Relaxed surfaces of B6Sb (R-3m)

Miller indices refer to the conventional cell with roughly a = 6.4 Å, c = 12.1 Å. A slab's termination, or an adsorbate's site, needn't be the most stable one. Unless it was free, the lattice is the bulk crystal's, which may come from another functional.

A (10-11) slab (72 B and 12 Sb atoms), relaxed in r2SCAN:
84
Lattice="6.4442 0 0 0 8.8606 0 0 0 28.3565" pbc="T T F"
Sb 6.441 0.073 6.83
Sb 3.219 6.384 6.804
B 3.219 1.511 7.836
B 6.441 4.968 7.815
B 3.219 8.566 7.837
B 6.441 6.758 7.903
B 1.758 0.758 8.163
B 4.679 0.758 8.163
B 1.467 5.733 8.182
B 4.971 5.733 8.182
B 1.037 3.961 8.848
B 5.4 3.961 8.848
B 2.214 2.496 8.934
B 4.223 2.496 8.934
B 2.209 8.291 9.287
B 4.228 8.291 9.287
B 0.978 7.013 9.386
B 5.459 7.013 9.386
B 1.826 1.038 9.931
B 4.611 1.038 9.931
B 1.392 5.386 9.924
B 5.045 5.386 9.924
B 6.441 4.422 10.292
B 3.219 0.189 10.52
B 3.219 1.929 10.655
B 6.441 6.187 10.756
Sb 6.441 0.897 11.068
Sb 3.219 5.289 11.073
Sb 6.441 3.304 12.162
Sb 3.219 7.718 12.211
B 3.219 2.362 12.487
B 6.441 6.656 12.551
B 6.441 8.481 12.823
B 3.219 4.134 12.895
B 1.845 3.185 13.296
B 4.592 3.185 13.296
B 1.36 7.56 13.296
B 5.077 7.56 13.296
B 2.236 1.581 14.015
B 4.201 1.581 14.015
B 0.973 6.007 14.107
B 5.464 6.007 14.107
B 0.973 0.241 14.201
B 5.464 0.241 14.201
B 2.236 4.667 14.293
B 4.201 4.667 14.293
B 1.845 3.063 15.012
B 4.592 3.063 15.012
B 1.36 7.549 15.012
B 5.077 7.549 15.012
B 3.219 2.114 15.412
B 6.441 6.628 15.485
B 3.219 3.886 15.821
B 6.441 8.453 15.756
Sb 6.441 2.944 16.146
Sb 3.219 7.391 16.097
Sb 3.219 0.959 17.235
Sb 6.441 5.351 17.24
B 6.441 0.061 17.551
B 3.219 4.319 17.652
B 3.219 6.059 17.788
B 6.441 1.826 18.016
B 1.392 0.862 18.384
B 5.045 0.862 18.384
B 1.826 5.21 18.376
B 4.611 5.21 18.376
B 0.979 8.096 18.922
B 5.458 8.096 18.922
B 2.209 6.818 19.021
B 4.228 6.818 19.021
B 2.213 3.752 19.374
B 4.224 3.752 19.374
B 1.037 2.287 19.46
B 5.4 2.287 19.46
B 1.467 0.516 20.126
B 4.97 0.516 20.126
B 1.758 5.49 20.144
B 4.679 5.49 20.144
B 6.441 8.351 20.405
B 6.441 1.28 20.492
B 3.219 4.737 20.472
B 3.219 6.542 20.47
Sb 6.441 6.175 21.477
Sb 3.219 8.725 21.503

A (10-14) slab (48 B and 8 Sb atoms), relaxed in r2SCAN:
56
Lattice="6.4442 0 0 0 8.458 0 0 0 25.8506" pbc="T T F"
B 3.222 7.417 7.607
Sb 0 0.5 7.803
B 2.426 6.056 7.881
B 4.018 6.056 7.881
B 1.725 7.579 8.444
B 4.719 7.579 8.444
B 3.222 0.085 8.928
B 3.222 5.06 9.068
B 1.796 6.045 9.483
B 4.649 6.045 9.483
Sb 3.222 2.431 9.665
B 0 1.4 9.976
Sb 0 5.044 10.218
B 2.246 7.642 10.171
B 4.198 7.642 10.171
B 3.222 6.036 10.634
B 0.989 0.23 10.897
B 5.455 0.23 10.897
B 1.401 1.962 10.934
B 5.043 1.962 10.934
B 0 2.964 11.033
B 3.222 5.267 12.327
B 0 8.416 12.324
B 1.375 1.008 12.416
B 5.069 1.008 12.416
B 0.98 2.72 12.583
B 5.464 2.72 12.583
Sb 0 6.28 12.633
Sb 3.222 0.278 13.218
B 2.242 3.839 13.268
B 4.202 3.839 13.268
B 1.847 5.551 13.435
B 4.597 5.551 13.435
B 0 1.292 13.524
B 3.222 6.601 13.527
B 3.222 3.595 14.818
B 1.821 4.597 14.916
B 4.623 4.597 14.916
B 2.233 6.329 14.953
B 4.211 6.329 14.953
B 0 0.522 15.217
Sb 3.222 1.515 15.633
B 0.976 7.375 15.68
B 5.468 7.375 15.68
B 3.222 5.159 15.875
Sb 0 4.128 16.185
B 1.426 0.513 16.368
B 5.018 0.513 16.368
B 0 1.499 16.783
B 0 6.474 16.923
B 1.497 7.437 17.407
B 4.947 7.437 17.407
B 0.796 0.503 17.97
B 5.648 0.503 17.97
Sb 3.222 6.058 18.048
B 0 7.6 18.244

A (12-32) slab (72 B and 12 Sb atoms), relaxed in r2SCAN:
84
Lattice="8.458 0 0 -2.1862 8.5866 0 0 0 26.2757" pbc="T T F"
Sb 0.519 8.421 7.231
B 5.67 6.502 7.283
B 5.246 8.026 7.518
B 0.025 4.703 7.807
B -1.459 7.475 7.968
B 1.452 3.977 8.059
B -1.444 5.762 8.108
B 4.234 6.84 8.297
Sb 1.93 6.321 8.475
B 4.517 2.506 8.775
B 5.322 5.562 8.848
B 2.884 3.236 8.935
B 4.314 8.474 8.897
B 3.508 1.192 8.983
B 6.06 8.359 9.107
B 4.514 4.094 9.45
B 5.294 1.061 9.576
B -1.656 6.744 9.615
Sb -0.604 3.564 9.691
B 5.014 7.132 9.798
B 5.747 2.81 9.892
B 2.621 2.015 10.272
Sb 0.586 1.293 10.467
B 1.225 6.228 10.618
B 3.026 3.74 10.723
B 3.837 0.737 10.769
B -0.499 6.666 10.954
B 4.775 3.537 11.154
B 0.142 4.975 11.179
B 5.37 1.844 11.388
B 0.96 7.761 11.48
B 3.659 2.317 11.621
B 1.86 4.825 11.629
Sb 4.263 7.116 11.776
B 2.212 6.532 11.993
B -0.856 5.661 12.393
B -0.159 1.264 12.534
Sb 5.559 4.961 12.624
B -0.502 7.377 12.718
B 6.585 1.692 12.803
B 0.375 4.425 12.858
B 7.249 0.023 13.087
B 1.209 7.232 13.189
B -0.375 2.83 13.418
B 1.873 5.562 13.473
B -1.684 8.464 13.558
Sb 2.899 2.294 13.651
B 0.159 5.991 13.742
B 0.856 1.593 13.883
B 6.246 0.722 14.283
Sb 4.195 0.138 14.5
B 6.598 2.43 14.647
B 4.799 4.937 14.655
B 5.312 8.08 14.795
B 3.088 5.41 14.888
B -0.142 2.28 15.096
B 3.683 3.718 15.122
B 0.499 0.589 15.321
B 4.621 6.517 15.507
B 5.432 3.515 15.553
B 7.233 1.026 15.657
Sb -0.586 5.962 15.809
B 5.837 5.24 16.004
B 2.711 4.445 16.384
B 3.444 0.123 16.477
Sb 0.604 3.691 16.585
B 1.656 0.51 16.661
B 3.164 6.194 16.7
B 3.944 3.161 16.826
B 0.212 7.482 17.169
B 5.574 4.018 17.341
B 4.95 6.063 17.292
B 3.136 1.693 17.428
B 1.957 7.367 17.378
B 3.941 4.748 17.501
Sb 6.528 0.934 17.801
B 4.224 0.414 17.978
B 1.444 1.493 18.168
B 7.006 3.277 18.217
B -0.727 8.366 18.308
B -0.025 2.551 18.469
B 1.026 7.815 18.757
B 2.788 0.752 18.993
Sb 5.753 7.42 19.045

A (01-12) slab (36 B and 6 Sb atoms), relaxed in r2SCAN:
42
Lattice="5.4781 0 0 0 6.4442 0 0 0 25.2604" pbc="T T F"
Sb 4.676 3.222 7.199
B 0.331 0 7.304
B 1.713 0.788 7.411
B 1.713 5.656 7.411
B 0.26 1.469 8.147
B 0.26 4.975 8.147
B 2.897 0 8.5
B 4.691 0 8.663
B 1.842 1.433 8.979
B 1.842 5.011 8.979
Sb 2.978 3.222 9.333
B 0.376 1 9.925
B 0.376 5.445 9.925
B 1.855 0 9.971
B 0.043 2.248 11.248
B 4.028 3.222 11.226
B 0.043 4.196 11.248
Sb 3.083 0 11.737
B 4.062 1.855 12.266
B 4.062 4.589 12.266
B 1.194 3.222 12.495
B 3.011 3.222 12.765
B 0.143 1.855 12.995
B 0.143 4.589 12.995
Sb 1.122 0 13.523
B 4.162 2.248 14.012
B 0.177 3.222 14.035
B 4.162 4.196 14.012
B 2.351 0 15.29
B 3.829 1 15.335
B 3.829 5.445 15.335
Sb 1.227 3.222 15.927
B 2.364 1.433 16.282
B 2.364 5.011 16.282
B 4.992 0 16.597
B 1.308 0 16.761
B 3.945 1.469 17.113
B 3.945 4.975 17.113
B 2.492 0.788 17.849
B 2.492 5.656 17.849
B 3.874 0 17.957
Sb 5.007 3.222 18.061

A (10-10) slab (72 B and 12 Sb atoms), relaxed in r2SCAN:
84
Lattice="6.4442 0 0 0 12.0624 0 0 0 25.4417" pbc="T T F"
Sb 0 0.23 7.333
B 3.222 2.074 7.732
B 1.309 6.391 7.938
B 5.135 6.391 7.938
B 1.469 4.789 8.124
B 4.976 4.789 8.124
B 1.761 1.453 8.299
B 4.683 1.453 8.299
B 3.222 0.465 8.396
B 0 7.366 8.365
B 2.298 3.348 8.513
B 4.146 3.348 8.513
Sb 3.222 9.819 8.649
B 0 5.551 8.675
Sb 3.222 6.917 8.86
B 0 10.647 9.179
B 0 8.698 9.595
B 2.179 0.58 9.829
B 4.265 0.58 9.829
B 1.823 2.301 9.882
B 4.622 2.301 9.882
B 1.384 9.832 9.943
B 5.061 9.832 9.943
B 3.222 3.382 10.2
B 0.955 11.53 10.399
B 5.489 11.53 10.399
B 3.222 1.709 10.714
Sb 0 5.333 10.876
Sb 0 2.702 10.954
B 3.222 6.372 11.103
B 0.987 8.638 11.304
B 5.457 8.638 11.304
B 3.222 4.592 11.587
B 1.366 10.364 11.612
B 5.078 10.364 11.612
B 1.863 5.693 11.927
B 4.581 5.693 11.927
B 0 11.475 12.014
B 2.236 7.475 12.099
B 4.208 7.475 12.099
B 0 9.69 12.367
Sb 3.222 10.726 12.627
Sb 3.222 1.336 12.814
B 0 2.373 13.075
B 2.236 4.587 13.343
B 4.208 4.587 13.343
B 0 0.587 13.427
B 1.863 6.37 13.515
B 4.581 6.37 13.515
B 1.366 1.698 13.83
B 5.078 1.698 13.83
B 3.222 7.471 13.855
B 0.987 3.425 14.138
B 5.457 3.425 14.138
B 3.222 5.691 14.339
Sb 0 9.361 14.487
Sb 0 6.729 14.566
B 3.222 10.354 14.728
B 0.955 0.532 15.043
B 5.489 0.532 15.043
B 3.222 8.681 15.242
B 1.384 2.231 15.499
B 5.061 2.231 15.499
B 1.823 9.761 15.559
B 4.622 9.761 15.559
B 2.179 11.482 15.613
B 4.265 11.482 15.613
B 0 3.364 15.847
B 0 1.415 16.263
Sb 3.222 5.146 16.582
Sb 3.222 2.243 16.793
B 0 6.511 16.766
B 2.298 8.714 16.929
B 4.146 8.714 16.929
B 3.222 11.597 17.045
B 0 4.697 17.076
B 1.761 10.61 17.142
B 4.683 10.61 17.142
B 1.469 7.273 17.318
B 4.976 7.273 17.318
B 1.309 5.671 17.503
B 5.135 5.671 17.503
B 3.222 9.988 17.71
Sb 0 11.833 18.109

A (21-31) slab (120 B and 20 Sb atoms), relaxed in r2SCAN:
140
Lattice="10.9562 0 0 -0.4149 12.7041 0 0 0 25.4243" pbc="T T F"
Sb 3.262 4.174 7.314
B 6.594 6.695 7.266
B 1.426 7.058 7.326
B 5.279 7.517 7.526
B -0.021 7.734 7.453
B 0.107 6.125 7.58
B 5.042 5.787 7.742
Sb 7.172 3.17 7.757
B 6.701 8.091 8.09
B 1.668 5.59 8.2
B 6.742 5.343 8.304
B 1.276 8.375 8.278
B 7.908 6.867 8.461
B 9.714 6.879 8.48
B 4.215 6.99 8.785
B 2.482 7.144 8.762
B 5.253 8.466 8.961
B 10.624 8.46 8.984
B -0.001 5.367 9.129
Sb 4.032 10.336 9.078
Sb 9.373 10.301 9.094
B 10.371 2.184 9.343
B 5.422 2.491 9.279
B 8.856 2.88 9.348
B 3.762 3.167 9.311
B 5.392 5.514 9.469
Sb 0.683 11.898 9.473
Sb 6.326 12.083 9.6
B 3.945 1.513 9.656
B 8.997 1.19 9.765
B 1.38 6.281 9.833
B 6.885 6.325 9.83
B 10.49 3.832 9.896
B 6.78 8.169 9.927
B -0.222 6.999 9.966
B 1.216 8.108 9.995
B 5.384 7.149 10.123
B 10.666 0.827 10.25
B 5.417 1.024 10.317
B 5.102 3.975 10.25
B 2.587 2.252 10.491
B 0.733 2.417 10.52
B 8.002 2.238 10.809
B 6.243 2.528 10.86
B 3.558 3.674 11.004
B 9.06 3.659 10.953
B 3.811 0.701 11.234
B 3.128 10.239 11.214
B 8.645 10.304 11.248
B 9.249 0.684 11.424
B 7.182 9.203 11.368
B 1.496 10.933 11.392
B 7.032 10.99 11.438
Sb 2.43 5.426 11.491
Sb 7.873 5.386 11.46
B 1.633 9.142 11.46
B 10.733 1.621 11.824
B 10.616 3.414 11.832
B 5.18 1.627 11.94
Sb 9.799 7.177 11.892
B 3.591 2.296 12.028
B 5.017 3.4 12.038
Sb 4.335 7.217 11.98
B 2.986 11.807 12.05
B 9.205 2.367 12.098
B 8.478 11.818 12.205
B 8.654 8.958 12.34
B 3.146 8.946 12.399
B 5.966 10.12 12.642
B 0.494 10.114 12.699
B 4.148 10.387 12.723
B 9.631 10.382 12.779
B 1.496 11.556 13.023
B 6.944 11.544 13.081
B 7.12 8.684 13.216
B 6.808 5.43 13.323
Sb 0.721 0.581 13.441
B 0.04 4.397 13.383
B 1.465 5.502 13.393
B 1.656 8.695 13.371
Sb 6.214 0.621 13.529
B -0.123 6.171 13.481
B 5.397 4.384 13.589
B 5.28 6.176 13.597
Sb 2.627 2.371 13.93
Sb 8.14 2.411 13.961
B 6.763 7.114 13.997
B 8.566 9.512 13.983
B 3.146 9.569 14.029
B 3.008 11.359 13.962
B 8.416 11.298 14.053
B 1.246 7.097 14.187
B 6.953 10.197 14.173
B 1.514 10.262 14.207
B 1.498 4.123 14.417
B 6.953 4.138 14.468
B 9.769 5.269 14.561
B 8.011 5.56 14.612
B 4.324 5.38 14.901
B 2.469 5.545 14.931
B 10.595 6.774 15.104
B -0.045 3.822 15.171
B 5.346 6.97 15.172
B 10.628 0.649 15.298
B 3.426 12.394 15.426
B 5.279 0.798 15.455
B 5.523 3.966 15.525
B 8.818 12.333 15.494
B 3.677 1.516 15.588
B 9.128 1.473 15.591
B 7.016 6.607 15.656
B 1.111 6.284 15.765
Sb 9.272 8.418 15.821
Sb 3.959 8.604 15.948
B 10.62 2.284 15.952
B 1.294 4.63 16.11
B 7.157 4.917 16.073
B 10.59 5.307 16.142
B 5.642 5.613 16.078
B 5.058 2.43 16.292
Sb 0.61 10.165 16.343
Sb 6.225 10.2 16.327
B 4.974 12.041 16.437
B 10.345 12.036 16.461
B 0.842 0.807 16.636
B 2.575 0.653 16.659
B 6.299 0.919 16.941
B 8.104 0.931 16.96
B 9.27 2.454 17.117
B 3.366 12.126 17.144
B 3.388 2.208 17.221
B 8.897 12.41 17.332
B 0.015 2.01 17.679
Sb 8.841 4.627 17.664
B 4.949 1.672 17.841
B 10.733 0.28 17.895
B 5.077 0.064 17.968
B 3.63 0.74 18.095
Sb 1.795 3.623 18.108
B 9.418 1.102 18.155

A (02-21) slab (48 B and 8 Sb atoms), relaxed in r2SCAN:
56
Lattice="6.4442 0 0 -3.2221 8.254 0 0 0 23.7617" pbc="T T F"
Sb 0 3.301 7.048
B -1.955 6.496 7.08
B 1.955 6.496 7.08
B 3.222 5.46 7.336
B -1.733 7.971 7.669
B 1.733 7.971 7.669
B 3.222 2.34 7.794
Sb 0 5.929 8.01
B 3.222 7.145 8.074
B 2.309 1.011 8.395
B 4.136 1.011 8.395
B 1.756 2.836 8.412
B 4.688 2.836 8.412
B 3.222 3.992 8.362
B 1.831 1.885 9.884
B 4.613 1.885 9.884
B 3.222 0.744 10.031
B 2.205 3.645 10
B 4.239 3.645 10
B 0 5.92 10.244
Sb 3.222 6.973 10.246
B 3.222 2.386 10.76
Sb 0 1.293 10.857
B -0.978 4.614 10.981
B 0.978 4.614 10.981
B 0 7.538 11.123
B -1.363 6.384 11.187
B 1.363 6.384 11.187
B 0 4.214 12.639
B -1.363 5.368 12.575
B 1.363 5.368 12.575
B -0.978 7.138 12.781
B 0.978 7.138 12.781
Sb 3.222 2.205 12.904
B 0 1.112 13.002
Sb 3.222 4.779 13.515
B 0 5.832 13.517
B 0 2.754 13.73
B -2.205 8.107 13.761
B 2.205 8.107 13.761
B 1.391 1.613 13.878
B 5.053 1.613 13.878
B 1.466 0.662 15.349
B 4.978 0.662 15.349
B -0.913 2.487 15.366
B 0.913 2.487 15.366
B 3.222 7.76 15.4
B 3.222 4.607 15.688
Sb 0 5.823 15.752
B 0 1.158 15.968
B 1.733 3.781 16.092
B 4.711 3.781 16.092
B 3.222 6.292 16.425
Sb 3.222 0.197 16.713
B -1.955 5.256 16.682
B 1.955 5.256 16.682

A (13-44) slab (96 B and 16 Sb atoms), relaxed in r2SCAN with the first 42 atoms held:
112
Lattice="8.458 0 0 2.7237 12.4156 0 0 0 25.1993" pbc="T T F"
B 3.69 2.062 10.588
Sb 6.905 10.819 10.644
Sb 7.825 4.346 10.805
B 8.316 0.688 10.861
B 10.189 10.277 10.973
B 5.412 1.983 11.093
B 5.78 3.738 11.174
B 9.677 7.145 11.271
B 7.956 7.629 11.434
B 3.226 11.476 11.392
B 9.962 11.961 11.555
B 2.678 2.951 11.652
B 3.046 4.707 11.733
B 9.45 8.828 11.853
Sb 0.633 2.343 12.021
B 8.6 6.002 11.965
B 4.768 4.628 12.238
Sb 4.277 8.286 12.182
B 3.917 1.801 12.35
B 1.864 5.923 12.47
B 2.232 7.679 12.551
B 6.129 11.085 12.648
B 5.412 3.001 12.769
B 4.408 11.569 12.811
B 3.69 3.485 12.932
B 7.588 6.891 13.029
B 7.956 8.647 13.11
B 3.179 0.353 13.23
B 5.052 9.942 13.342
Sb 5.543 6.283 13.398
B 9.677 8.568 13.615
Sb 9.187 12.227 13.559
B 8.827 5.741 13.727
B 6.774 9.863 13.847
B 7.142 11.619 13.928
B 8.316 2.609 14.025
B 1.864 6.941 14.147
B 6.594 3.094 14.188
B 8.6 7.425 14.309
B 4.04 10.831 14.406
B 1.684 0.172 14.487
B 8.089 4.293 14.607
B 6.12 7.934 7.262
B 7.373 3.761 7.533
Sb 5.322 2.645 7.573
B 4.633 8.407 7.571
Sb 9.289 8.971 7.613
B 6.693 11.252 7.593
B 7.853 5.32 7.693
B 5.115 0.008 7.771
B 5.098 6.867 7.841
B 9.505 5.202 7.924
B 5.924 9.617 7.865
B 6.783 6.602 8.278
B 7.839 2.474 8.413
B 7.274 8.403 8.409
B 10.836 11.75 8.688
B 8.565 4.006 8.758
B 9.189 12.218 8.846
B 1.928 4.288 8.904
B 3.981 7.529 8.911
B 4.394 9.327 9.07
Sb 2.963 0.403 9.239
B 7.838 0.967 9.161
Sb 1.881 6.932 9.163
B 9.899 10.475 9.184
B 6.155 9.169 9.548
B 5.252 6.35 9.552
B 3.188 10.51 9.696
B 3.573 12.269 9.728
B 4.799 3.174 9.821
B 6.793 7.58 9.989
B 3.101 3.82 10.098
B 5.053 8.026 10.189
B 8.94 11.364 10.342
B 4.588 4.878 10.445
B 6.549 0.737 10.453
B 7.203 1.495 14.595
Sb 10.456 10.277 14.793
B 3.445 0.1 15.052
B 0.506 1.372 15.059
Sb 3.036 3.615 15.058
B 5.227 9.694 15.138
B 0.932 3.102 15.289
B 4.803 6.556 15.334
B 3.014 6.989 15.498
B 6.672 10.761 15.494
B 4.997 11.411 15.746
B 6.191 2.302 15.773
B 6.688 4.072 15.845
B 4.558 8.246 16.004
B 3.748 5.397 16.113
B 7.536 1.169 16.246
B 5.518 5.293 16.336
Sb 4.186 1.632 16.548
B 8.502 3.993 16.495
Sb 7.884 7.509 16.524
B 0.506 2.079 16.709
B 5.698 6.992 16.732
B 7.768 10.284 16.708
B 7.413 2.766 16.829
B 9.465 10.584 16.832
B 10.147 12.06 16.834
B 2.949 8.134 16.885
B 2.874 6.419 17.203
B 4.609 5.887 17.61
B 8.68 9.3 17.601
B 10.376 9.295 17.631
B 4.269 7.467 17.657
B 2.46 10.871 17.706
Sb 4.21 12.364 17.832
Sb 9.308 5.588 18.016

A (10-10) slab (72 B and 12 Sb atoms), relaxed in r2SCAN:
84
Lattice="6.4442 0 0 0 12.0624 0 0 0 27.302" pbc="T T F"
Sb 0 0.056 7.434
B 3.222 1.667 7.728
B 1.738 1.196 8.405
B 4.706 1.196 8.405
B 3.222 0.092 8.548
B 2.431 2.853 8.482
B 4.013 2.853 8.482
Sb 3.222 9.81 8.527
B 0 10.674 9.315
B 1.789 2.216 9.926
B 4.655 2.216 9.926
B 2.241 0.532 9.979
B 4.204 0.532 9.979
B 0 9.042 10.001
B 1.463 9.892 10.019
B 4.981 9.892 10.019
B 3.222 3.329 10.098
Sb 0 5.503 10.367
B 0.966 11.559 10.551
B 5.478 11.559 10.551
B 3.222 1.733 10.792
Sb 0 2.837 10.955
B 3.222 6.309 11.232
B 3.222 4.587 11.433
B 1.045 8.666 11.372
B 5.4 8.666 11.372
B 1.389 10.37 11.73
B 5.055 10.37 11.73
B 1.776 5.662 11.758
B 4.668 5.662 11.758
B 2.237 7.48 12.024
B 4.207 7.48 12.024
B 0 11.44 12.136
B 0 9.664 12.452
Sb 3.222 10.784 12.76
Sb 3.222 1.376 12.892
B 0 2.35 13.115
B 2.231 4.583 13.207
B 4.214 4.583 13.207
B 1.851 6.349 13.366
B 4.593 6.349 13.366
B 0 0.556 13.587
B 3.222 7.486 13.715
B 1.371 1.693 13.936
B 5.073 1.693 13.936
B 0.991 3.459 14.095
B 5.453 3.459 14.095
B 3.222 5.691 14.187
Sb 0 6.665 14.41
Sb 0 9.32 14.542
B 3.222 10.44 14.85
B 3.222 8.663 15.166
B 0.985 0.561 15.278
B 5.459 0.561 15.278
B 1.446 2.38 15.544
B 4.998 2.38 15.544
B 1.833 9.734 15.572
B 4.611 9.734 15.572
B 0 3.454 15.869
B 2.177 11.438 15.93
B 4.267 11.438 15.93
B 0 1.733 16.07
Sb 3.222 5.204 16.347
B 0 6.308 16.51
B 2.256 8.545 16.751
B 4.188 8.545 16.751
Sb 3.222 2.538 16.935
B 0 4.712 17.204
B 0.982 7.509 17.323
B 5.463 7.509 17.323
B 1.759 10.212 17.283
B 4.685 10.212 17.283
B 3.222 11.062 17.301
B 1.433 5.825 17.376
B 5.011 5.825 17.376
B 3.222 9.43 17.987
B 0.791 5.188 18.82
B 5.653 5.188 18.82
B 0 7.95 18.754
Sb 0 10.294 18.775
B 1.484 6.846 18.897
B 4.96 6.846 18.897
B 0 6.374 19.574
Sb 3.222 7.985 19.868

A (12-32) slab (72 B and 12 Sb atoms), relaxed in r2SCAN:
84
Lattice="8.458 0 0 -2.1862 8.5866 0 0 0 25.881" pbc="T T F"
Sb 1.959 3.637 7.131
B 3.734 4.815 7.444
B 4.664 0.182 7.625
B 4.375 6.304 7.734
B 6.018 6.126 7.818
B 3.156 0.531 8.015
B 4.311 3.344 8.018
Sb 7.84 1.272 8.12
B 1.512 7.585 8.056
B 4.342 1.708 8.442
B 5.106 4.785 8.427
B 3.231 7.4 8.471
B 6.914 5.071 8.596
B 5.825 0.575 8.81
B 0.416 8.091 9.24
Sb -1.7 7.622 9.319
B 1.254 3.788 9.359
B 2.971 1.26 9.648
B -0.421 4.384 9.711
B 1.704 6.886 9.659
B 0.095 2.565 9.826
B 4.744 1.135 10.068
B 1.063 5.334 10.271
B 3.229 8.08 10.259
B 1.805 2.371 10.413
Sb 4.295 4.685 10.529
B 1.5 8.448 10.542
B 2.237 4.07 10.756
B 7.595 3.281 11.076
Sb 5.58 2.562 11.443
B 6.107 7.47 11.4
B -0.467 4.985 11.489
B 0.33 2.011 11.571
B 4.398 7.894 11.677
B 5.069 6.208 11.911
B 1.245 4.793 11.964
B 1.857 3.119 12.227
B 8.062 0.438 12.261
B 0.141 3.567 12.438
B 6.794 6.068 12.378
Sb 0.718 8.423 12.53
B -1.328 7.788 12.755
B 4.051 6.885 13.126
B 4.769 2.519 13.443
Sb 2.006 6.25 13.351
B 6.574 0.018 13.503
B 5.306 5.648 13.62
B 3.053 2.968 13.654
B 3.665 1.294 13.917
B 6.113 8.465 13.97
B -1.674 6.779 14.204
B 4.58 4.075 14.31
B 5.377 1.101 14.392
Sb -0.67 3.524 14.438
B 5.074 7.203 14.481
B 5.773 2.806 14.805
B 2.673 2.016 15.125
B 1.224 6.225 15.339
Sb 0.615 1.401 15.352
B 3.105 3.716 15.468
B 3.847 0.752 15.61
B -0.505 6.593 15.622
B 0.166 4.952 15.813
B 4.815 3.522 16.055
B 5.33 1.702 16.17
B 1.938 4.826 16.233
B 1.019 7.787 16.222
B 3.656 2.299 16.522
B 2.308 6.582 16.641
Sb 4.423 7.051 16.562
B -0.915 5.512 17.071
B 6.454 1.016 17.285
B 0.568 4.379 17.439
B -0.507 7.273 17.41
B -0.196 1.302 17.454
Sb 5.528 4.815 17.761
B 1.212 7.088 17.825
B 0.599 2.742 17.863
B 1.754 5.555 17.866
B -1.651 8.369 18.147
B 5.164 8.547 18.063
B 0.246 5.905 18.256
B 1.176 1.272 18.437
Sb 2.951 2.45 18.75

A (13-41) slab (84 B and 14 Sb atoms), relaxed in r2SCAN:
98
Lattice="8.8606 0 0 0.2565 10.6301 0 0 0 25.0897" pbc="T T F"
B 3.387 2.043 7.367
Sb 1.479 9.989 7.372
B 6.868 9.343 7.705
Sb 7.608 0.769 7.824
B 3.476 3.568 7.819
B 5.87 7.019 8.04
B 4.781 2.563 8.051
B 2.084 2.755 8.127
B 5.539 10.197 8.063
B 7.292 7.86 8.211
B 4.321 0.912 8.364
B 2.41 1.029 8.353
B 4.406 7.365 8.563
B 5.693 8.612 8.719
Sb 8.084 4.168 8.914
B 1.275 6.86 8.909
B 1.371 8.51 9.1
B 4.398 3.752 9.242
B 2.622 4.028 9.299
B 2.892 7.276 9.361
B 8.627 7.614 9.351
Sb 5.724 5.416 9.629
B 3.359 1.167 9.846
B 1.862 2.128 9.761
B 4.926 2.078 9.756
B 2.095 5.641 9.802
B 0.268 5.924 9.847
B 7.778 1.046 10.107
B 3.426 2.832 10.363
B 7.857 2.718 10.645
B 2.279 8.454 10.602
B 0.494 8.81 10.678
B 0.477 1.637 10.799
B 6.301 1.84 10.87
Sb 5.892 9.117 10.854
B 2.818 6.831 11.201
B 8.597 6.999 11.217
Sb 3.484 10.151 11.233
B 8.903 10.52 11.21
B 6.869 0.209 11.322
B 1.223 5.996 11.306
B 5.718 5.86 11.774
B 1.312 7.644 11.772
B 8.757 2.673 12.13
B 6.994 3.006 12.238
B 5.753 7.493 12.316
Sb 3.568 3.347 12.425
B 7.26 6.479 12.391
B 4.193 6.631 12.434
B 0.493 1.069 12.656
B 6.288 1.221 12.698
Sb 1.119 4.353 12.665
B 7.795 0.207 12.773
B 6.554 4.694 12.852
B 4.79 5.027 12.96
B 3.375 0.056 13.318
B 7.829 1.84 13.316
B 3.464 1.705 13.784
B 6.678 7.492 13.767
B 4.95 0.701 13.872
B 1.869 0.869 13.889
B 4.901 7.811 13.879
Sb 1.46 8.179 13.856
B 7.246 5.86 14.22
Sb 7.912 9.213 14.235
B 4.21 6.063 14.291
B 5.691 4.982 14.444
B 4.449 9.52 14.412
B 2.664 9.876 14.488
B 1.261 4.868 14.727
B 5.77 6.654 14.983
B 4.419 1.776 15.242
B 1.328 6.533 15.244
B 2.592 2.06 15.288
B 2.825 5.572 15.329
B 8.622 5.623 15.333
Sb 7.824 2.284 15.461
B 4.92 0.087 15.739
B 1.794 0.424 15.728
B 2.065 3.672 15.79
B 0.289 3.948 15.847
B 3.572 9.821 15.989
B 3.412 0.84 16.18
Sb 5.463 3.532 16.176
B 8.111 9.718 16.371
B 0.28 0.335 16.527
B 2.277 6.671 16.737
B 0.365 6.788 16.725
B 6.512 10.47 16.879
B 7.677 0.681 17.049
B 2.603 4.945 16.963
B 8.766 5.137 17.038
B 8.265 8.133 17.027
B 1.211 4.132 17.271
Sb 5.939 6.931 17.266
B 6.936 8.987 17.385
B 1.3 5.657 17.723
Sb 3.465 8.341 17.718
